Relaxed structures: amorphous Si30Zn30Ga20Ge20 oxide

A learned potential made each cell by melting and quenching, and DFT then relaxed it at 0 K.

A cell of the glass, with its volume free (Ga8Ge8O64Si12Zn12), relaxed in r2SCAN+rVV10:
104
Lattice="10.998 0 0 0 10.998 0 0 0 10.998" pbc="T T T"
Zn 0.791 4.519 0.067
O 6.778 8.677 0.246
Zn 2.763 7.343 0.443
Zn 10.256 0.594 0.737
Si 5.218 8.646 0.703
O 4.979 4.369 0.8
O 4.754 7.041 0.831
Si 0.584 8.658 0.879
Zn 9.49 3.516 1.011
O 10.687 7.274 0.963
O 10.69 9.908 1.34
Zn 3.933 2.658 1.602
O 0.396 3.249 1.616
O 6.562 0.7 1.719
Si 5.223 5.709 1.699
O 3.758 0.8 1.838
O 1.869 8.375 1.883
O 7.792 3.08 1.972
O 6.737 5.863 2.134
O 5.146 9.254 2.22
O 9.185 0.874 2.441
O 9.386 5.118 2.437
Ge 5.117 0.021 2.501
Si 7.716 1.528 2.526
Ge 10.073 6.688 2.495
O 2.604 3.565 2.874
Ga 7.709 4.6 3.029
O 4.175 5.772 2.964
Si 1.056 2.993 3.058
Zn 9.633 10.06 3.203
O 9.218 7.972 3.256
O 1.165 1.437 3.507
O 0.552 6.448 3.533
O 4.983 3.173 3.646
Zn 1.417 8.356 3.761
Zn 7.487 8.228 4.021
O 7.813 10.04 4.026
O 7.182 1.724 4.063
Ge 3.712 4.452 4.081
O 0.288 3.849 4.228
O 5.116 0.193 4.264
O 0.322 9.899 4.282
O 6.178 7.038 4.55
Si 0.766 5.321 4.734
Zn 4.419 7.68 4.665
Ge 1.256 0.278 4.814
Ge 5.392 1.865 4.828
O 7.577 4.603 4.84
O 2.348 5.139 5.005
O 2.621 7.908 5.123
Ga 7.735 0.277 5.357
O 2.753 10.648 5.51
O 9.373 0.968 5.62
O 4.717 4.89 5.606
Ge 6.383 5.59 5.591
O 3.962 2.148 5.946
O 10.899 5.845 5.986
O 0.798 1.138 6.324
O 6.516 1.539 6.282
O 4.812 8.45 6.525
Ga 2.943 8.769 6.729
O 7.746 9.869 6.832
Si 10.276 0.964 6.914
O 9.755 8.046 7.022
Ga 3.221 0.657 7.062
Zn 3.829 3.771 7.128
O 6.528 6.055 7.231
Si 10.452 6.598 7.364
Zn 5.947 9.63 7.515
O 2.118 4.553 7.691
Si 9.045 9.353 7.702
O 10.102 10.59 7.791
O 10.096 2.274 7.894
Ga 5.049 6.916 7.943
O 4.904 0.225 7.982
Ge 6.049 1.569 8.011
Zn 0.801 3.208 7.995
O 2.544 10.052 8
O 9.384 5.638 8.098
O 3.186 7.385 8.069
O 2.572 1.931 8.239
O 0.709 6.796 8.333
O 5.299 3.097 8.4
Ge 2.279 5.997 8.716
O 7.468 1.09 8.842
O 6.07 8.166 8.883
O 4.275 5.446 8.961
O 8.558 8.946 9.211
Ga 8.737 2.339 9.258
O 7.845 3.942 9.395
Si 8.76 5.269 9.557
Ga 2.561 9.921 9.842
Si 2.31 1.966 9.865
O 1.07 2.994 9.933
Si 7.368 8.043 9.854
Ga 4.748 4 9.971
O 7.838 6.521 10.084
O 1.308 8.697 10.427
O 1.968 0.521 10.468
O 2.135 5.796 10.501
O 3.602 2.659 10.595
O 9.922 4.899 10.62
O 4.042 9.163 10.727
O 9.494 1.951 10.825

A cell of the glass, with its volume free (Ga8Ge8O64Si12Zn12), relaxed in r2SCAN+rVV10:
104
Lattice="11.2588 0 0 0 11.2588 0 0 0 11.2588" pbc="T T T"
O 4.531 3.676 0.017
O 1.863 7.218 0.063
Zn 5.077 7.601 0.149
O 5.5 10.826 0.159
Ga 8.315 7.488 0.615
Si 2.416 8.623 0.685
O 10.797 0.464 0.828
Si 1.513 5.864 0.849
O 7.647 3.082 1.023
O 6.803 8.506 1.029
O 9.786 8.516 1.066
O 3.92 8.593 1.163
Zn 6.689 4.912 1.266
O 0.317 2.96 1.456
O 8.43 5.878 1.536
Ge 6.42 10.139 1.494
Zn 9.611 10.387 1.632
Zn 4.654 2.797 1.663
O 7.86 11.118 1.703
O 2.747 5.492 1.787
O 0.169 6.207 1.765
Si 11.169 1.476 2.02
O 1.468 8.923 2.009
Zn 7.515 1.671 2.367
Ga 11.02 8.131 2.389
O 5.241 4.738 2.526
O 5.532 1.43 2.6
Ga 9.86 5.484 2.575
O 9.77 1.654 2.857
Si 3.685 4.828 2.939
O 1.037 0.981 3.026
O 3.228 3.264 3.07
O 5.667 10.155 3.086
O 10.669 9.758 3.305
Zn 1.697 10.399 3.327
Si 4.98 0.274 3.626
O 3.385 0.124 3.656
O 10.016 4.139 3.713
O 9.983 7.025 3.7
Zn 2.446 1.847 4.045
Si 9.48 2.682 4.103
O 7.87 2.554 4.184
O 3.381 5.691 4.274
O 5.465 0.801 5.127
Ga 10.642 10.017 5.122
O 1.155 10.356 5.348
O 10.292 2.111 5.38
Ge 9.635 7.115 5.427
O 8.963 10.477 5.583
Zn 6.752 2.281 5.689
Si 3.146 5.574 5.855
O 8.185 7.942 5.913
O 2.204 1.552 6.008
O 10.911 8.23 5.97
O 2.949 4.003 6.233
O 9.62 5.605 6.246
O 6.546 4.162 6.296
O 1.872 6.393 6.32
O 6.437 9.708 6.347
Si 8.03 9.48 6.473
O 4.531 6.028 6.6
O 3.955 10.388 6.6
Ga 2.233 10.991 6.668
Ge 5.555 11.155 6.8
Si 2.133 2.852 6.989
Ge 10.362 2.408 7.111
Ga 8.227 4.796 7.066
O 6.784 1.114 7.248
Ga 1.011 7.678 7.163
Si 5.623 5.078 7.302
O 0.615 3.286 7.361
O 8.933 3.254 7.631
O 2.189 9.007 7.833
O 6.925 5.965 7.869
O 10.26 0.915 7.973
O 8.43 9.733 8.036
Zn 4.221 9.042 8.227
Zn 8.301 0.509 8.304
O 2.874 2.408 8.375
O 1.719 0.059 8.524
O 4.908 4.266 8.494
O 5.143 10.79 8.736
O 0.18 7.88 8.795
Zn 9.606 8.675 9.187
O 5.164 7.873 9.34
Ge 1.109 9.448 9.287
Si 2.291 1.315 9.417
Ga 6.723 6.918 9.469
O 7.274 3.916 9.752
O 10.819 10.082 9.796
O 5.863 1.727 9.861
Ge 5.55 3.461 9.922
O 8.397 7.463 10.011
Si 5.018 0.379 10.124
Zn 10.503 0.664 10.067
O 8.606 1.198 10.157
O 0.968 1.948 10.17
O 3.458 0.856 10.414
O 9.936 3.641 10.475
Ge 8.339 2.847 10.669
O 2.194 9.613 10.657
O 1.233 4.792 10.914
Ge 0.291 3.361 11.026
O 6.22 6.115 11.07

A cell of the glass, with its volume free (Ga8Ge8O64Si12Zn12), relaxed in r2SCAN+rVV10:
104
Lattice="10.9491 0 0 0 10.9491 0 0 0 10.9491" pbc="T T T"
Ga 9.344 10.673 0.012
O 8.013 1.185 0.439
Ga 1.068 2.084 0.374
O 2.282 5.624 0.419
Si 1.388 9.394 0.537
O 10.667 0.89 0.728
O 8.567 5.9 0.787
Si 0.974 6.413 0.821
O 7.375 3.464 1.049
Zn 5.835 4.613 1.032
O 4.218 3.495 1.065
O 8.606 9.564 1.283
O 4.349 7.259 1.369
O 1.225 7.95 1.413
O 1.59 10.387 1.847
Ge 7.958 2.086 2.013
O 0.028 5.748 1.987
O 1.256 2.72 2.115
Si 9.347 6.005 2.163
Ga 10.914 0.51 2.539
Ga 2.972 3.419 2.452
Si 8.983 9.047 2.741
O 9.498 1.917 2.829
O 5.816 5.497 2.768
Si 5.101 6.959 2.779
O 9.089 7.429 2.922
O 6.231 8.098 2.925
Zn 10.755 3.644 3.082
O 9.042 4.713 3.114
O 2.656 5.092 3.12
O 10.423 9.695 3.144
Zn 1.294 8.996 3.284
O 6.897 2.266 3.466
Zn 7.225 4.484 3.62
O 3.528 2.264 3.743
O 7.998 9.781 3.853
O 4.112 7.128 4.068
Ge 6.346 9.374 4.093
O 5.053 10.538 4.069
O 0.34 0.903 4.33
Zn 5.133 1.555 4.366
Ge 3.206 5.691 4.618
O 1.006 3.643 4.808
Zn 2.043 1.9 4.894
O 2.118 8.909 5.023
Zn 7.656 2.248 5.435
O 4.349 4.643 5.444
Zn 3.812 9.83 5.429
Si 10.195 1.177 5.522
O 7.03 4.292 5.496
O 9.602 2.748 5.573
O 9.818 5.407 5.646
O 5.912 8.728 5.695
O 10.644 7.846 5.829
O 8.798 0.458 5.913
O 2.068 6.197 5.86
Ge 10.795 4.041 6.037
O 3.022 0.668 6.051
O 8.112 7.345 6.111
O 5.959 1.676 6.194
Ge 1.391 7.799 6.193
Si 5.732 4.81 6.262
Si 9.587 6.773 6.479
O 0.331 1.179 6.727
Si 6.674 7.723 6.719
O 5.804 6.344 6.862
Si 3.187 0.353 7.625
O 3.783 9.763 7.605
O 0.315 3.933 7.704
O 5.583 3.976 7.662
Zn 8.511 0.159 7.84
Ge 5.763 2.172 7.912
O 1.538 8.004 7.931
O 10.369 9.916 7.902
O 9.85 6.537 8.044
Si 0.243 0.319 8.106
O 6.761 8.508 8.109
O 4.212 1.384 8.337
O 7.435 1.801 8.449
O 1.812 0.261 8.511
Zn 4.701 5.269 8.922
Ga 3.001 8.633 8.864
O 10.181 1.264 9.022
Ga 10.225 3.136 8.998
Zn 10.567 8.24 9.018
O 3.285 4.002 9.238
O 4.083 7.191 9.274
O 8.692 4.07 9.488
O 8.126 10.218 9.541
Si 7.421 8.747 9.591
Zn 1.617 4.844 9.727
O 8.607 7.717 9.828
O 5.607 2.679 9.864
Ga 9.176 5.937 9.989
Ga 7.502 2.669 10.225
O 0.084 6.456 10.349
Ge 3.893 2.796 10.395
O 0.392 3.493 10.39
O 5.875 5.754 10.428
O 2.674 9.251 10.53
O 6.163 8.675 10.627
O 0.026 9.529 10.576
Ge 5.086 7.308 10.742
O 2.733 1.572 10.767

A cell of the glass, with its volume free (Ga8Ge8O64Si12Zn12), relaxed in r2SCAN+rVV10:
104
Lattice="10.9605 0 0 0 10.9605 0 0 0 10.9605" pbc="T T T"
Si 3.019 1.385 0.259
Zn 8.422 9.319 0.322
Ge 2.83 8.242 0.395
O 4.508 0.931 0.559
O 9.742 7.725 0.699
O 10.385 2.111 0.853
O 6.602 9.429 0.945
Zn 1.24 3.237 1.032
O 3.801 6.881 1.088
Ga 5.524 7.881 1.122
O 9.491 10.644 1.074
O 5.784 4.082 1.169
O 1.89 4.973 1.182
O 2.119 1.649 1.604
O 1.925 9.03 1.641
Si 9.6 1.018 1.878
O 8.181 1.796 2.203
O 6.634 6.756 2.301
Ge 9.756 7.565 2.427
Ge 6.141 5.067 2.515
Zn 3.039 5.721 2.604
O 10.133 5.872 2.898
O 5.169 8.731 3.037
O 8.403 8.403 3.119
O 10.53 0.988 3.208
Si 1.579 8.655 3.199
Zn 1.764 0.757 3.299
O 0.007 8.408 3.328
Si 7.465 2.546 3.437
O 7.471 4.193 3.39
O 3.767 0.746 3.644
O 5.916 2.161 3.628
O 4.709 5.225 3.551
O 2.389 7.309 3.714
Ge 6.742 8.244 3.696
O 2 9.924 4.068
Zn 4.037 9.865 4.124
O 1.668 4.708 4.177
Ge 10.944 5.307 4.324
Si 4.589 1.815 4.463
O 1.306 2.147 4.735
Ga 10.354 1.919 4.797
O 8.25 2.002 4.797
O 10.078 3.851 4.816
O 3.702 3.105 4.949
O 7.103 9.633 4.998
O 6.456 7.134 5.079
Si 2.128 3.452 5.206
Zn 5.531 5.391 5.309
Zn 3.274 7.243 5.38
Zn 7.149 0.466 5.721
O 0.012 6.377 5.732
Zn 8.42 3.967 5.815
O 5.091 1.089 5.865
O 3.914 8.969 5.895
O 6.586 4.092 6.185
O 10.635 9.005 6.301
O 10.334 1.028 6.369
Ga 7.151 8.313 6.401
O 4.074 5.914 6.531
O 1.849 3.956 6.723
O 8.641 7.341 6.719
Si 10.223 7.492 6.741
Ge 10.256 10.48 7.155
Ga 3.98 1.117 7.375
Si 4.429 9.19 7.432
O 7.225 1.563 7.454
O 9.42 4.314 7.484
O 6.031 9.225 7.481
Ga 6.176 3.096 7.636
Zn 0.356 5.027 7.613
O 8.578 10.421 7.739
O 2.193 1.536 7.867
O 4.411 2.805 8
Ge 4.598 6.431 8.135
O 6.377 6.647 8.115
O 10.877 6.989 8.147
O 3.851 10.495 8.145
O 3.801 7.954 8.321
O 0.461 10.413 8.477
Ga 2.621 3.351 8.552
Si 7.729 0.546 8.661
Si 1.322 0.713 9.004
Ge 8.562 4.522 8.986
O 6.896 3.942 9.132
O 1.434 4.651 9.178
O 0.308 1.931 9.389
O 4.039 5.316 9.404
O 6.45 0.155 9.494
Si 7.273 7.185 9.46
O 8.003 8.582 9.537
O 8.557 6.149 9.568
O 8.761 1.315 9.666
Zn 10.547 7.34 9.988
Si 9.943 2.23 10.233
O 9.567 3.793 10.197
O 2.187 0.274 10.295
O 1.696 7.344 10.344
O 2.862 2.802 10.4
Zn 5.659 4.848 10.475
Ga 2.368 5.577 10.465
O 6.189 6.805 10.613
O 4.271 9.075 10.87
Ga 5.506 10.528 10.922

A cell of the glass, with its volume free (Ga8Ge8O64Si12Zn12), relaxed in r2SCAN+rVV10:
104
Lattice="10.9138 0 0 0 10.9138 0 0 0 10.9138" pbc="T T T"
O 9.914 8.208 0.131
O 6.998 3.832 0.242
O 6.109 10.56 0.344
O 7.993 1.426 0.642
Zn 9.1 6.492 0.566
Zn 6.556 5.749 0.752
Ge 2.709 9.008 0.788
O 9.466 3.687 0.88
O 1.232 3.761 0.942
O 4.698 5.172 0.859
O 10.885 5.737 0.922
O 1.417 1.062 0.958
Ge 2.43 2.461 1.043
Si 8.032 2.967 1.111
O 5.881 7.782 1.067
O 2.465 7.349 1.317
O 10.427 10.529 1.302
Si 10.035 8.944 1.566
Si 10.735 4.082 1.812
O 7.949 6.229 2.101
Zn 4.07 6.537 2.073
O 3.261 9.902 2.182
Ga 1.032 6.563 2.319
O 8.615 8.978 2.367
Ga 0.213 0.866 2.569
O 3.06 2.706 2.627
O 0.176 8.194 2.571
O 7.82 2.908 2.728
Zn 6.897 7.951 2.738
O 10.815 2.7 2.846
O 2.501 5.441 2.99
O 10.626 5.147 3.156
O 5.439 6.745 3.448
O 9.117 0.547 3.475
Si 3.017 4.006 3.597
O 1.605 0.439 3.724
Si 2.874 10.327 3.711
Zn 8.833 6.045 3.797
Si 8.113 1.779 3.851
O 4.584 4.069 4.02
Ga 8.781 9.586 4.139
O 6.845 9.596 4.246
O 6.66 1.268 4.373
O 4.327 10.778 4.364
Zn 10.86 3.748 4.578
Ge 5.566 5.412 4.56
O 2.302 9.044 4.59
O 1.933 3.626 4.782
O 7.272 5.037 4.84
O 8.861 7.752 4.822
Si 5.897 10.798 4.823
O 8.931 2.482 5.113
O 10.342 10.114 5.223
Ge 0.998 9.38 5.721
O 9.928 4.889 5.838
Zn 10.161 1.007 6.038
O 4.601 5.761 5.97
Ga 8.283 4.064 6.071
O 4.907 8.407 6.446
O 6.017 0.01 6.482
Ga 9.559 7.645 6.488
O 0.464 7.925 6.519
Ga 2.14 3.275 6.552
O 1.547 10.69 6.764
O 3.37 2.035 6.912
O 0.374 2.358 6.993
Si 4.929 6.916 7.04
O 1.934 4.968 7.213
O 8.851 0.406 7.342
Zn 7.118 1.381 7.371
O 7.631 3.236 7.496
O 6.436 6.547 7.536
Zn 10.688 5.233 7.605
Ga 5.226 9.693 7.668
Ge 2.707 0.662 7.765
O 9.095 6.412 7.806
O 8.488 8.771 7.757
O 3.697 6.872 8.118
Si 2.44 5.942 8.414
Si 9.083 10.181 8.462
O 3.899 10.594 8.485
Ge 7.629 7.276 8.577
Si 0.265 2.298 8.679
O 5.178 4.37 8.946
O 1.013 6.618 8.888
O 10.623 9.922 8.873
O 1.666 1.421 9.035
O 0.088 3.878 8.983
O 6.203 8.715 9.051
Zn 6.82 3.481 9.218
O 6.59 1.445 9.273
Zn 0.368 8.245 9.583
O 10.2 1.488 9.664
O 2.726 5.075 9.779
O 8.234 10.376 9.812
O 7.686 6.533 10.139
Ge 4.235 4.286 10.349
Zn 0.835 5.013 10.323
Ga 0.358 0.161 10.476
Si 7.207 0.546 10.454
O 3.924 8.875 10.481
Ge 5.627 8.961 10.743
O 1.435 9.529 10.651
O 3.666 2.653 10.765

A cell of the glass, with its volume free (Ga8Ge8O64Si12Zn12), relaxed in r2SCAN+rVV10:
104
Lattice="11.1593 0 0 0 11.1593 0 0 0 11.1593" pbc="T T T"
O 7.045 2.562 0.007
O 2.254 11.05 0.005
O 3.793 8.432 0.087
O 8.183 0.319 0.229
Ga 8.943 9.63 0.398
O 6.75 4.959 0.794
O 10.988 6.207 0.786
Ge 6.709 1.093 0.942
Ge 2.859 9.651 0.872
O 10.635 10.15 0.862
O 3.822 2.783 0.987
O 4.452 5.867 1.023
Zn 2.601 6.882 0.952
O 9.046 4.008 1.117
Zn 2.752 1.341 1.521
Zn 10.574 2.768 1.452
O 1.849 8.558 1.769
O 8.129 8.773 1.759
Ga 3.904 4.344 1.94
Ga 9.895 5.653 2.079
O 3.713 10.63 2.066
O 6.359 10.992 2.161
O 2.414 5.404 2.261
O 1.163 0.964 2.398
Zn 0.152 9.089 2.455
O 6.896 2.224 2.743
O 10.96 4.278 2.831
Zn 7.081 4.644 2.794
O 8.225 6.171 2.876
O 9.921 1.606 2.981
O 10.381 7.469 2.966
Si 4.991 10.881 3.013
Ge 8.689 7.885 3.16
O 5.171 4 3.32
O 4.575 1.244 3.517
Ge 1.327 4.848 3.468
Si 0.109 0.795 3.57
Si 5.581 2.472 3.799
O 10.814 10.42 3.882
Ga 8.409 1.944 3.959
O 2.288 3.45 3.961
O 5.111 9.796 4.176
O 8.231 3.773 4.294
O 1.03 6.034 4.709
O 8.427 8.566 4.743
O 0.563 1.485 4.987
O 8.017 0.589 5.076
Zn 9.304 10.296 5.148
O 5.954 2.479 5.375
Ge 1.727 2.706 5.478
O 9.819 5.308 5.73
Si 8.67 4.178 5.832
Si 5.122 9.624 5.814
Si 0.258 5.439 6.019
O 4.366 8.229 6.12
Zn 5.566 4.179 6.222
O 0.839 3.966 6.28
Zn 6.555 0.637 6.368
O 3.108 2.247 6.355
O 9.279 2.759 6.373
O 4.284 5.482 6.425
O 6.632 9.716 6.395
O 4.563 11.046 6.39
Zn 7.644 8.101 6.539
O 7.399 4.647 6.687
O 10.21 0.081 6.88
Si 4.685 6.91 7.052
O 11 8.943 7.22
Ga 3.171 0.708 7.311
O 0.507 6.351 7.307
O 1.778 10.74 7.273
O 6.257 7.011 7.438
Ge 10.058 1.734 7.534
O 8.85 7.161 7.68
Si 0.283 10.417 7.734
Ge 10.51 7.481 8.014
O 0.472 2.119 8.076
Zn 7.533 5.825 8.4
O 3.837 7.086 8.464
O 6.676 0.539 8.627
O 4.114 1.204 8.874
O 9.061 1.585 8.982
Zn 3.107 5.372 9.143
O 4.924 9.806 9.061
O 2.516 3.572 9.315
O 11.139 10.677 9.281
Si 5.243 0.16 9.411
Ge 8.195 0.191 9.534
Ga 0.777 3.15 9.576
O 8.054 4.6 9.712
O 10.984 4.687 9.722
O 10.785 7.396 9.716
Ga 4.77 8.145 9.713
O 8.505 9.642 9.714
O 4.973 4.624 9.901
Zn 4.066 2.853 10.157
O 6.078 7.02 10.341
Si 0.288 6.063 10.425
O 1.911 6.229 10.434
Ga 0.417 0.154 10.922
O 5.406 0.527 10.988
Si 5.565 5.648 11.014
O 0.303 2.028 11.062
Si 7.854 3.991 11.144
